Relaxed structures from a DFT study of an O vacancy near the interface of SiO2 on Si3N4

They can include metastable forms and reference structures, such as a clean host or a free molecule. Learned potentials proposed many of the starting structures, and made any amorphous part.

A periodic cell (H11N81O74Si97), relaxed in r2SCAN:
263
Lattice="11.3 0 0 0 11.3 0 0.0291 0.0511 25.4063" pbc="T T T"
O 11.267 2.905 0.021
O 8.41 9.016 0.01
O 6.185 10.173 0.032
Si 6.873 8.682 0.208
O 10.664 10.585 0.164
Si 9.798 2.321 0.315
O 9.013 5.948 0.319
Si 3.191 9.697 0.271
N 1.842 6.529 0.367
N 10.708 7.886 0.413
O 5.012 5.985 0.821
N 4.206 8.414 0.797
Si 2.173 1.243 0.906
N 1.683 9.277 0.876
Si 6.175 4.88 1.082
N 3.595 11.273 1.07
N 8.543 3.182 1.162
Si 5.529 11.037 1.184
Si 3.58 3.873 1.301
Si 10.028 6.623 1.383
N 6.364 1.122 1.468
N 9.455 0.951 1.612
O 2.883 2.461 1.667
N 5.193 3.59 1.728
Si 10.779 11.192 1.701
N 6.66 8.025 1.814
Si 7.956 1.669 1.865
N 0.903 0.889 2.03
N 11.231 5.5 1.97
Si 1.557 6.13 1.955
N 2.749 4.95 2.306
Si 5.069 8.463 2.334
N 7.212 5.322 2.39
Si 1.333 9.201 2.575
N 5.212 10.145 2.641
Si 5.667 2.206 2.664
Si 8.187 3.928 2.68
N 11.042 9.86 2.765
Si 7.446 6.967 2.929
N 9.198 7.142 2.883
H 10.289 9.197 2.922
Si 3.815 11.061 2.956
N 1.507 7.552 3.079
N 7.253 2.554 3.258
Si 11.048 4.619 3.436
H 3.519 7.21 3.504
N 2.461 10.161 3.513
N 4.459 1.289 3.629
Si 0.826 1.696 3.666
N 0.952 3.426 3.68
N 9.563 3.867 3.717
N 4.438 7.59 3.679
Si 2.444 4.254 3.827
H 9.853 1.88 3.981
N 10.576 1.248 4.302
Si 9.696 6.725 4.516
N 11.201 5.996 4.628
N 6.852 7.399 4.556
N 2.457 5.681 4.714
Si 1.37 6.921 4.731
N 2.057 1.142 4.799
N 3.492 3.543 4.977
Si 3.604 1.884 5.087
N 8.473 5.565 5.095
Si 5.269 7.241 5.146
Si 1.943 10.729 5.085
H 7.463 2.429 5.162
Si 9.056 4.022 5.418
N 0.373 10.42 5.631
Si 10.341 0.336 5.696
N 9.299 7.793 5.82
N 8.091 2.703 5.923
Si 7.818 6.856 5.901
Si 3.343 5.004 5.953
N 4.899 5.692 6.007
N 1.883 7.708 6.21
N 3.103 10.153 6.235
N 8.965 10.711 6.235
H 10.882 4.977 6.349
H 5.574 10.693 6.404
N 10.196 4.283 6.626
N 5.093 8.294 6.552
N 4.201 1.548 6.681
Si 3.383 8.533 6.805
Si 9.322 9.106 6.859
Si 4.307 11.144 6.97
N 10.78 0.887 7.24
Si 0.377 10.659 7.342
N 2.307 5.177 7.364
Si 5.825 5.286 7.42
N 7.039 6.569 7.382
Si 7.49 2.49 7.523
N 6.088 3.552 7.629
Si 1.849 6.801 7.744
N 7.726 9.183 7.712
Si 8.021 10.918 7.727
N 6.82 0.875 7.904
Si 6.363 8.149 7.851
N 10.781 9.308 7.924
N 1.643 0.214 8.139
Si 4.698 2.565 8.093
Si 10.268 3.799 8.227
N 0.605 3.169 8.265
N 3.192 7.694 8.329
Si 0.541 1.505 8.393
N 8.942 2.716 8.491
Si 1.976 4.073 8.629
N 4.232 10.85 8.693
N 4.936 5.548 8.84
N 3.286 3.099 8.887
N 0.592 6.966 8.931
Si 5.686 0.374 9.237
N 8.897 11.18 9.186
Si 0.237 8.622 9.293
Si 4.324 7.014 9.449
Si 2.601 10.97 9.434
N 5.648 8.147 9.464
Si 9.406 1.483 9.603
N 10.227 4.868 9.567
H 5.299 4.978 9.596
N 5.118 1.865 9.709
N 1.692 9.553 9.867
N 11.095 1.285 9.963
H 9.363 4.87 10.09
N 1.713 4.844 10.158
Si 0.247 5.752 10.195
N 6.485 10.643 10.297
Si 3.578 2.293 10.424
N 2.422 0.99 10.666
Si 8.07 11.171 10.685
N 10.889 8.691 10.886
Si 5.878 9.136 10.854
N 8.44 1.578 10.994
N 3.875 6.484 11.039
H 8.782 7.054 11.032
Si 0.641 0.869 11.381
Si 2.924 5.016 11.358
Si 1.165 9.215 11.466
N 3.647 3.462 11.729
N 11.152 6.259 11.83
Si 9.951 7.547 11.773
O 7.045 8.738 11.947
N 4.467 9.161 11.909
Si 3.758 7.628 12.327
N 0.937 10.681 12.278
N 8.694 10.756 12.257
N 2.026 8.007 12.395
Si 9.065 1.173 12.517
N 10.772 1.601 12.615
O 2.216 5.409 12.781
Si 1.135 6.61 12.934
O 5.56 4.709 12.988
Si 7.427 9.929 13.038
N 6.072 11.049 13.045
Si 4.477 3.509 13.298
N 9.558 8.14 13.34
Si 4.595 10.226 13.318
O 3.251 11.116 13.518
O 5.361 2.211 13.616
H 10.156 8.926 13.584
O 8.007 1.636 13.687
N 4.613 7.034 13.781
Si 1.688 10.746 13.807
O 7.401 6.712 13.942
Si 6.478 1.129 13.978
Si 5.951 5.93 13.976
Si 0.086 1.881 14.171
O 1.128 3.103 14.27
O 0.794 6.879 14.506
O 0.93 0.577 14.634
Si 8.355 7.912 14.553
O 3.548 3.696 14.662
O 1.483 9.419 14.678
N 7.521 9.424 14.695
N 4.803 9.52 14.9
O 10.206 2.114 15.228
Si 4.468 7.897 15.278
O 6.095 5.129 15.394
O 6.354 0.516 15.492
Si 2.191 3.289 15.498
Si 1.481 8.013 15.465
Si 6.203 10.184 15.681
O 2.994 7.613 15.852
O 9.052 7.708 15.992
O 2.332 1.891 16.367
O 5.55 7.357 16.394
O 1.508 4.406 16.508
Si 10.18 1.96 16.836
Si 6.223 5.91 16.806
O 10.424 5.733 16.863
O 0.758 8.228 16.881
O 8.651 1.624 17.175
O 11.291 0.885 17.295
Si 9.22 6.73 17.267
O 5.917 9.991 17.281
O 7.735 6.054 17.387
Si 1.602 0.88 17.476
Si 0.178 4.653 17.454
O 1.93 10.557 17.539
O 10.607 3.311 17.575
O 5.373 5.059 17.858
Si 1.167 9.221 18.117
Si 7.849 1.776 18.563
O 6.718 0.675 18.672
O 7.115 3.214 18.696
O 9.604 7.463 18.674
O 11.031 9.671 18.725
Si 5.662 10.788 18.693
O 4.467 2.783 18.777
O 2.08 1.527 18.882
Si 5.646 3.876 18.928
O 0.54 5.102 18.948
O 4.243 0.184 19.054
O 2.027 8.336 19.204
Si 3.581 1.622 19.5
Si 9.918 8.812 19.532
O 8.946 1.435 19.692
O 8.499 9.546 19.755
O 5.956 9.792 19.944
O 3.691 6.442 20.349
O 5.627 4.579 20.369
Si 2.4 7.421 20.52
Si 0.627 4.971 20.562
Si 7.304 9.791 20.837
O 1.706 3.83 20.866
O 1.16 6.465 20.993
O 10.562 8.718 21.03
O 3.482 1.964 21.084
Si 8.881 0.948 21.231
O 10.509 4.539 21.288
Si 4.652 5.49 21.282
O 7.59 11.267 21.5
O 10.165 11.334 21.584
O 2.82 8.464 21.712
O 8.865 2.369 22.01
Si 2.721 3.165 21.989
O 7.205 8.632 21.966
O 5.654 6.46 22.108
Si 10.775 9.936 22.102
O 3.805 4.448 22.201
Si 9.978 3.485 22.438
O 1.047 10.271 22.365
O 11.232 2.599 22.925
Si 6.76 7.345 22.86
Si 2.135 9.226 22.941
O 8.07 6.462 23.242
O 10.046 9.393 23.438
O 9.281 4.272 23.688
O 1.248 8.169 23.796
Si 1.17 2.928 23.947
O 1.299 4.678 23.91
O 3.651 6.579 24.019
O 3.184 9.86 24.042
Si 8.334 5.356 24.41
N 6.129 7.793 24.398
H 9.242 1.749 24.53
Si 2.508 5.509 24.582
O 1.94 1.61 24.763
O 6.912 4.8 25.01
Si 9.971 9.287 25.038
Si 4.705 7.183 25.118
O 3.389 4.267 25.167
Si 1.061 7.997 25.381

A periodic cell (H11N81O74Si97, charge +2), relaxed in r2SCAN:
263
Lattice="11.3 0 0 0 11.3 0 0.0291 0.0511 25.4063" pbc="T T T"
O 8.407 9.05 0.009
O 6.172 10.208 0.069
O 11.029 3.024 0.237
O 10.634 10.632 0.177
O 9.033 5.934 0.335
Si 6.874 8.727 0.258
Si 3.174 9.693 0.282
Si 9.584 2.288 0.432
N 1.827 6.501 0.358
N 10.702 7.892 0.398
O 5.054 5.988 0.817
N 4.189 8.401 0.79
N 1.663 9.267 0.87
Si 2.175 1.261 0.959
Si 6.212 4.87 1.083
N 3.554 11.287 1.062
N 8.368 3.161 1.234
Si 5.481 11.044 1.223
Si 3.612 3.879 1.351
Si 10.024 6.641 1.408
N 6.307 1.115 1.563
N 9.375 0.949 1.657
O 2.903 2.467 1.712
Si 10.744 11.209 1.73
N 5.215 3.6 1.772
N 6.649 8.053 1.839
N 0.862 0.924 2.026
Si 7.868 1.647 2.004
N 11.219 5.503 1.977
Si 1.541 6.134 1.969
N 2.732 4.95 2.311
Si 5.038 8.448 2.347
N 7.207 5.346 2.408
Si 1.303 9.197 2.578
Si 5.613 2.213 2.746
N 5.147 10.131 2.652
Si 8.12 3.937 2.769
N 11.013 9.863 2.759
N 9.191 7.168 2.891
Si 7.436 6.99 2.956
H 10.255 9.219 2.957
Si 3.775 11.058 3.006
N 1.484 7.553 3.075
N 7.191 2.555 3.372
Si 11.021 4.626 3.452
H 3.549 7.096 3.507
N 2.411 10.17 3.518
N 4.414 1.278 3.672
Si 0.794 1.706 3.701
N 0.926 3.432 3.684
N 9.543 3.853 3.733
N 4.424 7.564 3.683
Si 2.42 4.254 3.843
H 9.843 1.922 4.038
N 10.543 1.239 4.305
Si 9.685 6.737 4.529
N 11.185 5.998 4.629
N 6.843 7.415 4.572
N 2.447 5.688 4.712
Si 1.357 6.925 4.739
N 2.019 1.141 4.819
N 3.466 3.542 4.986
Si 3.56 1.885 5.127
N 8.455 5.569 5.081
Si 1.907 10.725 5.107
H 7.463 2.436 5.201
Si 5.261 7.237 5.16
Si 9.046 4.035 5.453
N 0.34 10.41 5.639
Si 10.313 0.331 5.711
N 9.291 7.788 5.836
Si 7.809 6.856 5.913
N 8.099 2.707 5.956
Si 3.329 5.01 5.961
N 4.89 5.685 6.004
N 1.863 7.71 6.212
N 3.09 10.153 6.229
N 8.943 10.704 6.243
H 10.846 5.034 6.401
H 5.561 10.695 6.397
N 5.077 8.293 6.554
N 4.178 1.545 6.697
N 10.17 4.327 6.663
Si 3.367 8.531 6.808
Si 9.306 9.103 6.877
Si 4.296 11.139 6.974
N 10.762 0.886 7.246
N 2.29 5.175 7.363
Si 5.814 5.278 7.423
N 7.025 6.563 7.385
Si 0.352 10.654 7.355
Si 7.481 2.489 7.549
N 6.076 3.547 7.634
Si 1.83 6.799 7.748
N 7.71 9.179 7.722
Si 8.003 10.916 7.735
N 6.803 0.873 7.911
Si 6.349 8.145 7.855
N 10.763 9.303 7.938
N 1.625 0.206 8.141
Si 4.687 2.563 8.104
N 0.589 3.166 8.263
Si 10.253 3.8 8.252
N 3.174 7.692 8.327
Si 0.527 1.502 8.397
N 8.931 2.715 8.514
Si 1.961 4.067 8.629
N 4.221 10.84 8.694
N 4.916 5.541 8.835
N 3.271 3.093 8.89
N 0.576 6.958 8.935
Si 5.672 0.367 9.242
N 8.884 11.183 9.19
Si 0.226 8.614 9.302
Si 4.306 7.007 9.441
Si 2.59 10.959 9.434
N 5.63 8.138 9.46
Si 9.396 1.481 9.62
N 10.213 4.862 9.591
H 5.281 4.975 9.594
N 5.103 1.858 9.714
N 1.683 9.544 9.875
N 11.086 1.281 9.97
H 9.36 4.847 10.131
N 1.701 4.832 10.16
Si 0.238 5.742 10.201
N 6.472 10.64 10.305
Si 3.562 2.282 10.422
N 2.412 0.976 10.67
Si 8.06 11.165 10.687
Si 5.868 9.127 10.844
N 10.884 8.685 10.896
N 8.432 1.568 11.016
N 3.856 6.473 11.027
H 8.775 7.047 11.045
Si 0.644 0.858 11.377
Si 2.914 5.002 11.356
Si 1.159 9.208 11.475
N 3.639 3.446 11.728
N 11.149 6.247 11.833
Si 9.952 7.535 11.775
O 7.035 8.723 11.934
N 4.457 9.149 11.902
Si 3.746 7.614 12.31
N 0.931 10.675 12.29
N 8.697 10.734 12.252
N 2.021 8.003 12.414
Si 9.069 1.148 12.528
N 10.774 1.588 12.623
O 2.216 5.401 12.784
O 5.593 4.687 12.902
Si 1.129 6.596 12.929
Si 7.428 9.91 13.017
N 6.07 11.026 13.064
Si 4.513 3.496 13.262
N 9.587 8.128 13.349
Si 4.587 10.203 13.309
O 3.248 11.094 13.547
O 5.391 2.205 13.636
H 10.155 8.941 13.57
O 8.031 1.584 13.733
N 4.623 6.992 13.747
Si 1.678 10.738 13.816
Si 5.986 5.912 13.88
O 7.421 6.707 13.855
Si 6.488 1.102 13.997
Si 0.121 1.901 14.149
O 1.197 3.098 14.206
O 0.776 6.856 14.505
Si 8.363 7.882 14.52
O 3.606 3.72 14.648
O 0.94 0.588 14.657
O 1.45 9.421 14.703
N 7.538 9.393 14.672
N 4.806 9.466 14.881
O 10.288 2.242 15.238
Si 4.465 7.84 15.241
O 6.19 5.084 15.282
Si 2.23 3.332 15.438
Si 1.476 7.992 15.44
O 6.35 0.467 15.515
Si 6.219 10.12 15.623
O 2.988 7.584 15.819
O 8.967 7.628 15.997
O 2.342 1.947 16.371
O 1.551 4.467 16.443
O 5.522 7.261 16.373
Si 6.225 5.823 16.702
Si 10.252 2.052 16.83
O 10.391 5.694 16.891
O 0.769 8.18 16.88
O 8.693 1.862 17.148
O 5.953 9.84 17.23
O 11.281 0.882 17.276
Si 9.165 6.676 17.277
Si 1.594 0.86 17.375
Si 0.25 4.701 17.423
O 7.687 5.95 17.425
O 1.927 10.545 17.482
O 5.309 4.844 17.631
O 10.799 3.307 17.66
Si 1.152 9.215 18.072
O 7.066 0.396 18.518
Si 7.916 1.724 18.532
Si 5.851 10.691 18.592
O 9.553 7.439 18.676
O 11.017 9.647 18.695
O 4.527 0.348 18.835
O 2.144 1.426 18.831
O 6.868 2.947 18.773
Si 5.68 3.99 18.917
O 0.666 5.201 18.905
O 2.044 8.406 19.2
O 4.227 3.145 19.368
Si 3.596 1.452 19.468
Si 9.914 8.79 19.519
O 9.025 1.535 19.677
O 8.516 9.553 19.773
O 5.973 9.818 19.957
O 5.962 5.017 20.112
O 3.811 6.598 20.238
Si 0.743 5.026 20.504
Si 2.472 7.516 20.494
O 1.868 3.861 20.758
Si 7.341 9.867 20.848
Si 3.36 3.394 20.953
O 1.318 6.467 21.005
O 10.579 8.698 21.015
O 3.459 1.766 21.084
Si 4.918 5.774 21.09
Si 8.953 0.992 21.201
O 10.695 4.511 21.276
O 7.61 0.079 21.433
O 10.192 11.324 21.554
O 2.887 8.511 21.715
O 4.185 4.459 21.808
O 8.988 2.4 22.004
O 5.745 6.671 22.085
O 7.284 8.79 22.052
Si 10.79 9.919 22.09
O 1.063 10.259 22.343
Si 10.069 3.525 22.443
Si 6.855 7.489 22.921
Si 2.153 9.236 22.949
O 11.311 2.657 23.049
O 8.126 6.543 23.259
O 10.074 9.41 23.444
O 9.337 4.353 23.637
O 1.282 8.151 23.782
O 1.42 4.521 23.975
O 3.693 6.519 24.01
O 3.179 9.889 24.052
Si 0.811 3.031 24.391
Si 8.362 5.402 24.407
N 6.15 7.84 24.428
H 9.19 1.789 24.55
Si 2.573 5.475 24.651
O 1.841 1.821 24.849
O 6.94 4.825 24.984
Si 9.974 9.312 25.049
Si 4.733 7.182 25.12
O 3.485 4.254 25.202
Si 1.058 7.985 25.37

A periodic cell (H11N81O74Si97, charge +1, net moment 1 μB), relaxed in r2SCAN:
263
Lattice="11.3 0 0 0 11.3 0 0.0291 0.0511 25.4063" pbc="T T T"
O 6.155 10.196 0.056
Si 6.845 8.704 0.223
O 10.596 10.619 0.19
O 10.999 3 0.271
Si 3.153 9.682 0.271
Si 9.551 2.275 0.438
O 8.982 5.931 0.365
N 1.81 6.494 0.354
N 10.681 7.881 0.402
O 5.004 5.999 0.845
N 4.173 8.401 0.788
Si 2.138 1.251 0.945
N 1.64 9.26 0.864
Si 6.155 4.879 1.114
N 3.529 11.279 1.054
N 8.34 3.149 1.242
Si 5.464 11.034 1.207
Si 3.574 3.868 1.342
Si 9.999 6.636 1.407
N 6.277 1.112 1.558
N 9.343 0.936 1.677
O 2.867 2.455 1.701
Si 10.713 11.199 1.738
N 5.172 3.599 1.791
N 6.632 8.043 1.822
N 0.836 0.911 2.029
Si 7.839 1.638 2.01
N 11.195 5.501 1.975
Si 1.519 6.128 1.96
N 2.701 4.94 2.308
Si 5.024 8.444 2.335
N 7.168 5.34 2.432
Si 1.285 9.192 2.57
N 5.132 10.128 2.643
Si 5.583 2.207 2.744
Si 8.089 3.929 2.769
N 10.993 9.853 2.767
N 9.171 7.164 2.894
H 10.24 9.197 2.945
Si 7.418 6.991 2.95
Si 3.755 11.052 2.987
N 1.468 7.549 3.07
N 7.159 2.548 3.377
Si 11 4.623 3.445
H 3.539 7.093 3.503
N 2.393 10.165 3.512
N 4.388 1.27 3.667
Si 0.776 1.702 3.693
N 0.903 3.429 3.688
N 9.517 3.856 3.731
N 4.412 7.566 3.68
Si 2.398 4.252 3.84
H 9.823 1.918 4.032
N 10.526 1.24 4.303
Si 9.671 6.737 4.528
N 11.171 5.998 4.627
N 6.833 7.423 4.57
N 2.434 5.686 4.709
Si 1.345 6.925 4.732
N 2 1.142 4.816
N 3.45 3.541 4.981
Si 3.542 1.883 5.12
N 8.444 5.574 5.092
Si 1.896 10.724 5.098
H 7.451 2.444 5.195
Si 5.25 7.243 5.156
Si 9.035 4.039 5.451
N 0.331 10.411 5.636
Si 10.306 0.334 5.708
N 9.282 7.795 5.834
Si 7.797 6.867 5.912
N 8.088 2.711 5.951
Si 3.321 5.01 5.953
N 4.881 5.69 6
N 1.858 7.712 6.206
N 3.082 10.156 6.222
N 8.935 10.71 6.239
H 10.848 5.027 6.382
H 5.554 10.702 6.387
N 5.07 8.3 6.551
N 4.17 1.549 6.688
N 10.171 4.324 6.653
Si 3.359 8.536 6.803
Si 9.301 9.109 6.873
Si 4.289 11.143 6.965
N 10.759 0.893 7.24
Si 0.348 10.661 7.349
N 2.287 5.179 7.358
Si 5.804 5.286 7.422
N 7.014 6.572 7.384
Si 7.476 2.497 7.544
N 6.07 3.555 7.63
Si 1.829 6.802 7.743
N 7.703 9.185 7.716
Si 7.995 10.922 7.73
N 6.798 0.881 7.903
Si 6.34 8.154 7.855
N 10.759 9.31 7.931
N 1.626 0.215 8.129
Si 4.682 2.567 8.097
Si 10.253 3.808 8.245
N 0.589 3.175 8.259
N 3.172 7.695 8.322
Si 0.527 1.51 8.388
N 8.93 2.723 8.502
Si 1.961 4.076 8.627
N 4.219 10.848 8.685
N 4.911 5.552 8.836
N 3.271 3.102 8.884
N 0.573 6.963 8.926
Si 5.669 0.374 9.235
N 8.881 11.187 9.178
Si 0.228 8.621 9.291
Si 4.305 7.02 9.446
Si 2.588 10.972 9.425
N 5.626 8.152 9.462
Si 9.398 1.484 9.603
N 10.215 4.869 9.586
H 5.276 4.984 9.593
N 5.102 1.865 9.706
N 1.687 9.552 9.857
N 11.086 1.282 9.954
H 9.37 4.837 10.137
N 1.707 4.847 10.155
Si 0.24 5.752 10.2
N 6.473 10.649 10.293
Si 3.565 2.297 10.421
N 2.411 0.993 10.657
Si 8.059 11.178 10.679
N 10.89 8.694 10.882
Si 5.87 9.14 10.852
N 8.431 1.583 10.992
N 3.866 6.49 11.034
H 8.783 7.056 11.03
Si 0.641 0.867 11.369
Si 2.921 5.02 11.354
Si 1.167 9.214 11.46
N 3.653 3.469 11.719
N 11.154 6.26 11.83
Si 9.957 7.548 11.764
O 7.048 8.742 11.931
N 4.467 9.167 11.913
N 8.703 10.757 12.24
Si 3.759 7.633 12.323
N 0.943 10.682 12.269
N 2.027 8.01 12.394
Si 9.07 1.173 12.507
N 10.777 1.604 12.596
O 2.217 5.411 12.777
O 5.588 4.722 12.942
Si 1.137 6.611 12.931
Si 7.441 9.931 13.019
N 6.084 11.051 13.046
Si 4.506 3.526 13.274
N 9.595 8.156 13.326
Si 4.606 10.229 13.325
H 10.177 8.96 13.546
O 3.259 11.113 13.527
O 5.381 2.225 13.614
O 8.023 1.633 13.688
N 4.637 7.036 13.765
Si 1.693 10.744 13.798
Si 5.992 5.945 13.925
O 7.437 6.736 13.894
Si 6.491 1.134 13.975
Si 0.104 1.89 14.142
O 1.162 3.1 14.229
O 0.807 6.87 14.508
Si 8.398 7.917 14.53
O 0.923 0.575 14.621
O 3.578 3.741 14.635
O 1.486 9.42 14.673
N 7.563 9.426 14.672
N 4.837 9.521 14.907
O 10.23 2.145 15.202
O 6.179 5.136 15.333
Si 4.494 7.894 15.263
O 6.374 0.514 15.49
Si 2.229 3.287 15.451
Si 1.499 8.012 15.451
Si 6.264 10.173 15.65
O 3.015 7.618 15.836
O 9.1 7.695 15.967
O 2.425 1.863 16.263
O 5.58 7.347 16.372
O 1.512 4.336 16.52
Si 6.288 5.913 16.744
Si 10.214 1.949 16.8
O 10.499 5.762 16.927
O 0.777 8.226 16.872
O 8.72 1.496 17.158
O 0.075 0.932 17.258
Si 9.266 6.748 17.263
O 6.092 9.939 17.26
Si 1.683 0.874 17.371
O 7.783 6.064 17.372
Si 0.192 4.607 17.471
O 1.97 10.55 17.474
O 10.538 3.319 17.558
O 5.439 5.017 17.76
Si 1.192 9.239 18.081
Si 7.946 1.737 18.545
O 4.72 2.67 18.605
O 7.277 3.212 18.635
O 6.797 0.658 18.721
O 9.625 7.501 18.671
O 11.07 9.706 18.711
Si 5.793 10.723 18.653
O 2.232 1.53 18.753
Si 5.8 3.861 18.819
O 4.331 0.077 18.915
O 0.587 4.949 18.998
O 2.043 8.366 19.187
Si 3.76 1.547 19.287
Si 9.966 8.844 19.524
O 9.036 1.441 19.696
O 8.565 9.598 19.78
O 6.029 9.762 19.944
O 5.779 4.649 20.238
O 3.828 6.586 20.23
Si 2.463 7.451 20.472
Si 0.614 4.951 20.611
O 3.638 2.009 20.867
Si 3.144 3.581 20.919
Si 7.363 9.824 20.854
O 1.278 6.414 20.954
O 10.614 8.729 21.024
Si 4.822 5.628 21.112
Si 8.926 0.96 21.23
O 1.557 3.74 21.151
O 10.492 4.585 21.36
O 7.618 11.31 21.5
O 10.199 0.05 21.622
O 2.84 8.456 21.707
O 8.896 2.378 22.02
O 3.916 4.566 21.998
O 5.763 6.546 22.029
O 7.293 8.704 22.023
Si 10.802 9.939 22.111
O 1.072 10.271 22.38
Si 9.952 3.514 22.482
Si 6.815 7.411 22.877
Si 2.143 9.205 22.936
O 11.2 2.653 23.09
O 8.098 6.502 23.286
O 10.073 9.396 23.449
O 9.239 4.277 23.732
O 1.256 8.136 23.78
O 1.356 4.516 24.025
O 3.66 6.526 24.016
O 3.174 9.851 24.045
Si 0.752 3.023 24.394
Si 8.301 5.381 24.446
N 6.115 7.813 24.398
H 9.155 1.745 24.571
Si 2.548 5.46 24.631
O 1.79 1.808 24.842
O 6.877 4.823 25.027
Si 9.949 9.298 25.046
Si 4.702 7.175 25.116
O 3.467 4.248 25.195
Si 1.036 7.972 25.363
O 8.411 9.077 25.4
